Relaxed point defects in Cu3LiI4 (Pnma)

Each is one defect in a periodic cell, named by the atoms that it adds and removes. Nearby atoms may have rearranged, and its site needn't be the most stable one. Unless it was free, the lattice is the bulk crystal's, which may come from another functional.

One interstitial H atom (Cu24HI32Li8, charge +1), loosely relaxed in r2SCAN:
65
Lattice="0 8.6786 -7.0772 0 8.6786 7.0772 14.9944 0 0" pbc="T T T"
Cu 9.967 8.644 -6.095
I 5.018 8.77 -5.476
I 8.813 10.852 -5.229
I 8.881 6.504 -5.108
I 12.427 8.704 -5.121
Cu 6.3 10.85 -4.56
Cu 2.639 8.531 -4.497
Li 13.902 6.446 -4.433
Cu 12.46 4.355 -2.578
Cu 8.729 6.515 -2.486
Cu 12.465 8.703 -2.497
Li 1.19 10.85 -2.457
Cu 12.465 12.991 -2.495
I 6.114 10.848 -1.953
I 2.541 4.425 -1.924
I 6.2 6.509 -1.859
I 2.556 8.573 -1.919
I 2.558 13.125 -1.918
I 13.598 2.173 -1.666
I 13.695 6.51 -1.684
I 13.696 15.189 -1.685
I 10.026 4.428 -1.614
I 10.014 8.596 -1.605
I 13.614 10.846 -1.586
I 10.014 13.104 -1.602
Cu 1.234 6.496 -1.063
Cu 1.234 15.199 -1.062
Cu 5.009 4.322 -1.007
Cu 5.022 8.696 -0.978
Cu 5.022 12.998 -0.977
Li 8.626 2.17 -0.931
Li 8.629 10.849 -0.893
Cu 13.187 2.176 0.841
Li 6.374 6.547 0.895
Li 6.372 15.15 0.896
Cu 9.968 4.377 0.981
Cu 9.98 8.664 0.997
Cu 9.981 13.035 0.998
Cu 13.758 10.849 1.058
H 14.758 2.189 1.307
I 5.019 4.249 1.601
I 1.405 6.517 1.565
I 4.97 8.77 1.619
I 4.969 12.925 1.619
I 1.4 15.18 1.566
I 1.562 2.174 1.718
I 1.303 10.847 1.669
I 12.456 8.763 1.907
I 8.799 10.85 1.87
I 12.456 12.935 1.906
I 12.424 4.318 1.96
I 8.882 6.512 1.97
Cu 2.521 8.673 2.547
Cu 6.268 10.849 2.49
Cu 2.52 13.025 2.547
Cu 2.64 4.487 2.58
Li 13.905 6.574 2.643
Li 1.203 10.849 4.417
Cu 12.461 8.664 4.499
Cu 8.73 6.504 4.592
I 6.108 10.851 5.111
I 6.201 6.504 5.219
I 2.541 8.592 5.153
I 10.026 8.59 5.464
Cu 5.011 8.696 6.07

One interstitial H atom (Cu24HI32Li8, charge -1), loosely relaxed in r2SCAN:
65
Lattice="0 8.6786 -7.0772 0 8.6786 7.0772 14.9944 0 0" pbc="T T T"
Cu 10.024 8.658 -6.137
I 5.036 8.699 -5.453
I 8.817 10.847 -5.284
I 12.48 8.752 -5.194
I 8.946 6.507 -5.149
I 1.128 10.851 -5.009
Cu 2.589 8.66 -4.558
Cu 6.257 10.837 -4.629
Li 13.909 6.513 -4.48
Cu 12.505 8.709 -2.6
Cu 12.506 12.985 -2.598
Cu 12.572 4.289 -2.526
Cu 8.767 6.544 -2.511
I 2.477 4.58 -2.193
Li 1.224 10.853 -2.138
I 6.188 10.84 -1.993
I 6.286 6.493 -1.898
I 2.655 8.577 -1.95
I 2.657 13.125 -1.948
I 10.095 4.43 -1.657
I 13.705 6.539 -1.715
I 13.71 15.154 -1.719
I 13.788 2.171 -1.61
I 10.078 8.609 -1.628
I 13.571 10.846 -1.585
I 10.079 13.085 -1.624
Cu 1.241 6.57 -1.107
Cu 1.246 15.13 -1.103
Li 1.691 2.173 -1.033
Li 8.653 2.164 -0.981
Cu 5.149 8.653 -1.032
Cu 5.156 13.029 -1.042
Li 8.672 10.847 -0.915
Cu 4.162 0.972 -0.628
Cu 4.13 3.391 -0.592
H 3.248 2.165 -0.052
Li 6.442 6.521 0.8
Li 6.438 15.169 0.801
Cu 10.023 4.36 0.939
Cu 13.736 2.17 0.988
Cu 10.078 8.665 0.982
Cu 13.828 10.854 1.05
Cu 10.072 13.032 0.987
I 1.411 6.453 1.49
I 1.368 10.854 1.489
I 1.411 15.245 1.495
I 5.044 4.315 1.64
I 5.041 8.756 1.564
I 5.044 12.923 1.556
I 8.848 10.846 1.84
I 12.478 4.267 1.883
I 8.951 6.515 1.926
I 12.527 8.78 1.935
I 12.524 12.927 1.933
Cu 2.523 8.685 2.292
Cu 2.532 13.021 2.288
Cu 2.589 4.361 2.518
Cu 6.286 10.838 2.506
Li 13.908 6.507 2.593
Cu 8.768 6.469 4.564
Cu 12.575 8.729 4.552
I 2.474 8.446 4.883
I 6.153 10.853 5.094
I 6.287 6.519 5.179
I 10.098 8.584 5.422

One interstitial H atom (Cu24HI32Li8, atomic moments summing to 0.8 μB), loosely relaxed in r2SCAN:
65
Lattice="0 8.6786 -7.0772 0 8.6786 7.0772 14.9944 0 0" pbc="T T T"
Cu 10.025 8.649 -6.124
I 5.03 8.741 -5.464
I 8.833 10.848 -5.256
I 12.482 8.751 -5.184
I 8.934 6.506 -5.128
I 1.204 10.85 -5.133
Cu 2.576 8.637 -4.554
Cu 6.304 10.849 -4.59
Li 13.88 6.509 -4.469
Cu 12.493 8.699 -2.591
Cu 12.495 12.993 -2.592
Cu 12.548 4.31 -2.538
Cu 8.737 6.535 -2.494
I 2.43 4.495 -2.162
I 2.646 8.539 -1.961
Li 1.242 10.848 -2.009
I 6.171 10.845 -1.972
I 2.646 13.157 -1.96
I 6.242 6.46 -1.887
I 13.706 6.529 -1.698
I 13.707 15.164 -1.699
I 13.724 2.175 -1.609
I 10.078 4.438 -1.64
I 10.061 8.597 -1.624
I 13.568 10.846 -1.599
I 10.064 13.097 -1.62
Cu 1.24 6.542 -1.084
Cu 1.24 15.151 -1.082
Cu 5.138 8.646 -1.041
Cu 5.139 13.049 -1.046
Li 1.519 2.17 -0.931
Li 8.719 2.167 -0.935
Li 8.683 10.847 -0.924
Cu 4.302 3.46 -0.726
H 3.48 2.168 -0.253
Li 6.453 6.514 0.813
Li 6.456 15.184 0.813
Cu 13.727 2.168 0.993
Cu 10.024 4.367 0.951
Cu 10.072 8.65 0.984
Cu 13.802 10.851 1.035
Cu 10.069 13.045 0.988
I 1.409 6.477 1.52
I 1.358 10.852 1.471
I 1.411 15.218 1.523
I 5.027 4.279 1.615
I 5.034 8.748 1.57
I 5.041 12.948 1.568
I 8.857 10.844 1.844
I 12.481 4.265 1.891
I 8.933 6.512 1.944
I 12.516 8.776 1.934
I 12.515 12.928 1.93
Cu 2.524 8.703 2.299
Cu 2.53 12.998 2.298
Cu 6.31 10.846 2.406
Cu 2.576 4.384 2.527
Li 13.878 6.51 2.605
Cu 12.555 8.71 4.544
Cu 8.74 6.478 4.577
I 2.428 8.519 4.916
I 6.206 10.851 5.036
I 6.246 6.557 5.19
I 10.083 8.577 5.437
Cu 4.303 9.561 6.349
